Relaxed structures from a DFT study of P2 adsorbed on Rh(211)

They can include metastable forms and reference structures, such as a clean host or a free molecule. Learned potentials proposed many of the starting structures, and made any amorphous part.

A slab (P2Rh72), relaxed in rev-vdW-DF2 with the first 36 atoms held:
74
Lattice="10.4379 0 0 -2.0876 10.227 0 0 0 22.5" pbc="T T F"
Rh 9.394 0.852 6
Rh 7.307 2.557 6
Rh 5.219 4.261 6
Rh 3.131 5.966 6
Rh 1.044 7.67 6
Rh -1.044 9.375 6
Rh 3.479 0 6.778
Rh 1.392 1.704 6.778
Rh -0.696 3.409 6.778
Rh 7.654 5.114 6.778
Rh 5.567 6.818 6.778
Rh 3.479 8.523 6.778
Rh 5.915 0.852 7.556
Rh 3.827 2.557 7.556
Rh 1.74 4.261 7.556
Rh -0.348 5.966 7.556
Rh 8.002 7.67 7.556
Rh 5.915 9.375 7.556
Rh 0 0 8.334
Rh 8.35 1.704 8.334
Rh 6.263 3.409 8.334
Rh 4.175 5.114 8.334
Rh 2.088 6.818 8.334
Rh 0 8.523 8.334
Rh 2.436 0.852 9.112
Rh 0.348 2.557 9.112
Rh 8.698 4.261 9.112
Rh 6.611 5.966 9.112
Rh 4.523 7.67 9.112
Rh 2.436 9.375 9.112
Rh 6.959 0 9.89
Rh 4.871 1.704 9.89
Rh 2.783 3.409 9.89
Rh 0.696 5.114 9.89
Rh -1.392 6.818 9.89
Rh 6.959 8.523 9.89
Rh 9.385 0.844 10.646
Rh 7.293 2.542 10.649
Rh 1.031 7.657 10.648
Rh -1.053 9.369 10.645
Rh 5.206 4.251 10.665
Rh 3.12 5.952 10.653
Rh 1.372 1.682 11.4
Rh 9.722 3.387 11.392
Rh 7.625 5.085 11.403
Rh 5.552 6.798 11.402
Rh 3.458 8.496 11.389
Rh 1.369 10.205 11.4
Rh 5.907 0.849 12.18
Rh 3.821 2.55 12.182
Rh 1.74 4.252 12.187
Rh -0.351 5.961 12.169
Rh 8.002 7.68 12.169
Rh 5.914 9.371 12.175
Rh 8.338 1.703 13.027
Rh 2.061 6.81 13.017
Rh -0.007 8.524 13.03
Rh 8.341 10.224 13.035
Rh 6.287 3.412 13.099
Rh 4.163 5.141 13.118
Rh 2.402 0.817 13.697
Rh 0.289 2.522 13.685
Rh 8.721 4.252 13.704
Rh 2.399 9.324 13.683
Rh 6.717 5.996 13.781
Rh 4.486 7.751 13.772
Rh 0.665 5.056 14.415
Rh -1.353 6.799 14.422
Rh 6.963 8.547 14.427
Rh 4.835 10.223 14.418
Rh 4.826 1.573 14.477
Rh 2.684 3.331 14.469
P 4.889 3.786 14.949
P 5.006 6.122 15.247

A slab (P2Rh72), relaxed in rev-vdW-DF2 with the first 36 atoms held:
74
Lattice="10.4379 0 0 -2.0876 10.227 0 0 0 22.5" pbc="T T F"
Rh 9.394 0.852 6
Rh 7.307 2.557 6
Rh 5.219 4.261 6
Rh 3.131 5.966 6
Rh 1.044 7.67 6
Rh -1.044 9.375 6
Rh 3.479 0 6.778
Rh 1.392 1.704 6.778
Rh -0.696 3.409 6.778
Rh 7.654 5.114 6.778
Rh 5.567 6.818 6.778
Rh 3.479 8.523 6.778
Rh 5.915 0.852 7.556
Rh 3.827 2.557 7.556
Rh 1.74 4.261 7.556
Rh -0.348 5.966 7.556
Rh 8.002 7.67 7.556
Rh 5.915 9.375 7.556
Rh 0 0 8.334
Rh 8.35 1.704 8.334
Rh 6.263 3.409 8.334
Rh 4.175 5.114 8.334
Rh 2.088 6.818 8.334
Rh 0 8.523 8.334
Rh 2.436 0.852 9.112
Rh 0.348 2.557 9.112
Rh 8.698 4.261 9.112
Rh 6.611 5.966 9.112
Rh 4.523 7.67 9.112
Rh 2.436 9.375 9.112
Rh 6.959 0 9.89
Rh 4.871 1.704 9.89
Rh 2.783 3.409 9.89
Rh 0.696 5.114 9.89
Rh -1.392 6.818 9.89
Rh 6.959 8.523 9.89
Rh 7.289 2.548 10.64
Rh 3.13 5.964 10.642
Rh -1.049 9.356 10.64
Rh 9.383 0.839 10.66
Rh 5.205 4.249 10.65
Rh 1.035 7.655 10.65
Rh 1.368 1.681 11.411
Rh 9.723 3.381 11.411
Rh 7.636 5.092 11.399
Rh 5.551 6.795 11.402
Rh 3.46 8.502 11.402
Rh 1.374 10.205 11.399
Rh 5.921 0.853 12.174
Rh 3.827 2.555 12.178
Rh 1.742 4.264 12.173
Rh -0.349 5.965 12.178
Rh 8.002 7.676 12.174
Rh 5.905 9.362 12.194
Rh 6.261 3.412 13.023
Rh 4.174 5.114 13.033
Rh 2.088 6.817 13.033
Rh 0.004 8.521 13.023
Rh 8.303 1.719 13.08
Rh -2.064 10.184 13.08
Rh 2.476 0.843 13.71
Rh 8.681 4.299 13.71
Rh 6.597 5.946 13.699
Rh 4.493 7.633 13.695
Rh 2.419 9.357 13.699
Rh 0.39 2.608 13.814
Rh 4.856 1.665 14.415
Rh 2.795 3.385 14.418
Rh 0.671 5.12 14.418
Rh 9.011 6.795 14.415
Rh 6.922 8.438 14.511
Rh 4.796 10.174 14.51
P 9.564 1.06 14.865
P 6.331 9.885 16.158

A slab (P2Rh72), relaxed in rev-vdW-DF2 with the first 36 atoms held:
74
Lattice="10.4379 0 0 -2.0876 10.227 0 0 0 22.5" pbc="T T F"
Rh 9.394 0.852 6
Rh 7.307 2.557 6
Rh 5.219 4.261 6
Rh 3.131 5.966 6
Rh 1.044 7.67 6
Rh -1.044 9.375 6
Rh 3.479 0 6.778
Rh 1.392 1.704 6.778
Rh -0.696 3.409 6.778
Rh 7.654 5.114 6.778
Rh 5.567 6.818 6.778
Rh 3.479 8.523 6.778
Rh 5.915 0.852 7.556
Rh 3.827 2.557 7.556
Rh 1.74 4.261 7.556
Rh -0.348 5.966 7.556
Rh 8.002 7.67 7.556
Rh 5.915 9.375 7.556
Rh 0 0 8.334
Rh 8.35 1.704 8.334
Rh 6.263 3.409 8.334
Rh 4.175 5.114 8.334
Rh 2.088 6.818 8.334
Rh 0 8.523 8.334
Rh 2.436 0.852 9.112
Rh 0.348 2.557 9.112
Rh 8.698 4.261 9.112
Rh 6.611 5.966 9.112
Rh 4.523 7.67 9.112
Rh 2.436 9.375 9.112
Rh 6.959 0 9.89
Rh 4.871 1.704 9.89
Rh 2.783 3.409 9.89
Rh 0.696 5.114 9.89
Rh -1.392 6.818 9.89
Rh 6.959 8.523 9.89
Rh 9.39 0.833 10.618
Rh 7.288 2.549 10.618
Rh 5.187 4.26 10.619
Rh 3.115 5.956 10.65
Rh 1.037 7.652 10.65
Rh -1.039 9.344 10.619
Rh 1.371 1.681 11.409
Rh 9.719 3.381 11.43
Rh 7.635 5.089 11.409
Rh 5.547 6.799 11.408
Rh 3.461 8.5 11.415
Rh 1.377 10.204 11.408
Rh 5.919 0.843 12.19
Rh 3.825 2.559 12.184
Rh 1.724 4.248 12.191
Rh -0.358 5.948 12.191
Rh 8.005 7.668 12.184
Rh 5.905 9.377 12.19
Rh 8.372 1.731 12.996
Rh 6.226 3.456 12.968
Rh 4.165 5.13 13.032
Rh 0.018 8.516 13.031
Rh -2.034 10.201 12.968
Rh 2.086 6.816 13.052
Rh 2.458 0.839 13.706
Rh 6.594 5.985 13.706
Rh 4.523 7.68 13.713
Rh 2.445 9.376 13.713
Rh 0.346 2.506 13.836
Rh 8.649 4.249 13.836
Rh 2.758 3.369 14.424
Rh 0.655 5.064 14.424
Rh 9.012 6.785 14.424
Rh 7.036 0.095 14.545
Rh 4.858 1.719 14.459
Rh 6.976 8.513 14.459
P 9.402 0.595 14.868
P 7.053 2.514 14.868
